Relaxed structures: Fm-3m Au(111) on Pnma InSbS3(001)

10 cells of Au(111) on 2 of InSbS3(001), with [2-31] along [010]; the film is strained by +1.7% and −4.2% in the plane and +1.7% along its normal. The learned potential PET-MAD placed the film on the substrate, for up to three pairs of terminations. DFT then relaxed up to 6 Å on each side of the interface, with the rest of the substrate held and the rest of the film rigid, and the same atoms of each slab alone.

The interface (Au50In12S36Sb12), relaxed in r2SCAN+rVV10:
110
Lattice="-7.6539 0 0 -3.827 -9.3148 0 0 0 44.8" pbc="T T F"
S -4.783 -1.668 7.118
S -0.956 -1.668 7.118
Sb -6.692 -0.201 8.049
Sb -2.865 -0.201 8.049
S -6.695 -4.791 8.243
S -2.868 -4.791 8.243
In -8.607 -3.354 9.13
In -4.78 -3.354 9.13
S -8.612 -7.864 9.685
S -4.785 -7.864 9.685
S -6.693 -1.542 10.107
S -2.866 -1.542 10.107
In -6.692 -6.021 10.465
In -2.865 -6.021 10.465
S -8.605 -4.603 11.403
S -4.778 -4.603 11.403
Sb -8.61 -9.091 11.87
Sb -4.783 -9.091 11.87
S -10.524 -7.544 12.609
S -6.697 -7.544 12.609
S -6.697 -2.887 13.767
S -2.87 -2.887 13.767
Sb -8.611 -4.416 14.549
Sb -4.784 -4.416 14.549
S -8.611 -9.284 14.963
S -4.784 -9.284 14.963
In -6.697 -1.4 15.919
In -2.87 -1.4 15.919
S -6.697 -6.138 16.297
S -2.87 -6.138 16.297
S -8.611 -3.176 16.744
S -4.784 -3.176 16.744
In -8.611 -7.915 17.122
In -4.784 -7.915 17.122
S -6.697 -0.031 18.078
S -2.87 -0.031 18.078
Sb -6.697 -4.899 18.493
Sb -2.87 -4.899 18.493
S -8.611 -6.428 19.275
S -4.784 -6.428 19.275
S -4.784 -1.771 20.433
S -0.957 -1.771 20.433
Sb -6.698 -0.203 21.218
Sb -2.874 -0.214 21.178
S -6.685 -4.701 21.58
S -2.876 -4.706 21.581
In -8.611 -3.315 22.529
In -4.776 -3.291 22.555
S -8.61 -7.854 22.844
S -4.77 -7.806 22.94
S -6.706 -1.504 23.392
S -2.876 -1.486 23.378
In -6.683 -5.997 23.772
In -2.887 -6.028 23.775
S -8.622 -4.593 24.732
S -4.775 -4.563 24.764
Sb -4.761 -0.001 24.935
Sb -4.788 -9.227 25.144
S -10.475 -7.715 25.797
S -6.757 -7.653 25.75
Au -4.301 -3.751 27.921
Au -1.635 -2.815 27.949
Au -3.914 -0.995 27.923
Au -6.977 -4.63 28.03
Au -6.588 -1.897 27.973
Au -9.648 -5.54 28.092
Au -1.206 -0.097 28.079
Au -10.008 -8.426 28.187
Au -7.332 -7.434 28.174
Au -4.662 -6.49 28.183
Au -6.628 -8.97 30.497
Au -3.976 -8.027 30.533
Au -8.936 -7.084 30.516
Au -6.267 -6.137 30.541
Au -3.577 -5.195 30.527
Au -8.548 -4.271 30.503
Au -5.856 -3.352 30.477
Au -3.184 -2.424 30.46
Au -8.147 -1.513 30.513
Au -5.465 -0.583 30.491
Au -8.254 -8.602 32.92
Au -5.575 -7.67 32.92
Au -2.896 -6.739 32.92
Au -7.871 -5.807 32.92
Au -5.192 -4.876 32.92
Au -2.514 -3.944 32.92
Au -7.489 -3.013 32.92
Au -4.81 -2.082 32.92
Au -2.131 -1.15 32.92
Au -7.106 -0.218 32.92
Au -4.936 -9.217 35.331
Au -9.911 -8.286 35.331
Au -7.232 -7.354 35.331
Au -4.554 -6.423 35.331
Au -9.529 -5.492 35.331
Au -6.85 -4.56 35.331
Au -4.171 -3.629 35.331
Au -1.492 -2.697 35.331
Au -6.467 -1.766 35.331
Au -3.788 -0.834 35.331
Au -6.594 -8.911 37.743
Au -3.916 -7.979 37.743
Au -8.891 -7.048 37.743
Au -6.212 -6.117 37.743
Au -3.533 -5.185 37.743
Au -8.508 -4.254 37.743
Au -5.829 -3.322 37.743
Au -3.15 -2.391 37.743
Au -8.125 -1.459 37.743
Au -5.446 -0.528 37.743

The strained slab of Fm-3m Au(111) alone (Au50), relaxed in r2SCAN+rVV10:
50
Lattice="-7.6539 0 0 -3.827 -9.3148 0 0 0 23.04" pbc="T T F"
Au -10.004 -8.389 6.659
Au -7.326 -7.456 6.66
Au -4.646 -6.525 6.661
Au -9.622 -5.594 6.661
Au -6.945 -4.661 6.664
Au -4.264 -3.731 6.661
Au -1.585 -2.799 6.66
Au -6.559 -1.867 6.66
Au -3.88 -0.937 6.659
Au -1.202 -0.004 6.659
Au -6.661 -8.971 9.137
Au -3.982 -8.038 9.14
Au -8.956 -7.107 9.139
Au -6.277 -6.177 9.138
Au -3.598 -5.244 9.139
Au -8.573 -4.313 9.138
Au -5.896 -3.381 9.139
Au -3.217 -2.45 9.139
Au -8.192 -1.518 9.137
Au -5.514 -0.586 9.138
Au -8.299 -8.626 11.559
Au -5.62 -7.694 11.559
Au -2.941 -6.763 11.559
Au -7.916 -5.832 11.559
Au -5.237 -4.9 11.559
Au -2.558 -3.969 11.559
Au -7.534 -3.037 11.559
Au -4.855 -2.106 11.559
Au -2.176 -1.174 11.559
Au -7.151 -0.243 11.559
Au -4.981 -9.242 13.97
Au -9.956 -8.31 13.97
Au -7.277 -7.379 13.97
Au -4.598 -6.447 13.97
Au -9.574 -5.516 13.97
Au -6.895 -4.584 13.97
Au -4.216 -3.653 13.97
Au -1.537 -2.721 13.97
Au -6.512 -1.79 13.97
Au -3.833 -0.858 13.97
Au -6.639 -8.935 16.381
Au -3.96 -8.004 16.381
Au -8.935 -7.072 16.381
Au -6.257 -6.141 16.381
Au -3.578 -5.209 16.381
Au -8.553 -4.278 16.381
Au -5.874 -3.346 16.381
Au -3.195 -2.415 16.381
Au -8.17 -1.483 16.381
Au -5.491 -0.552 16.381
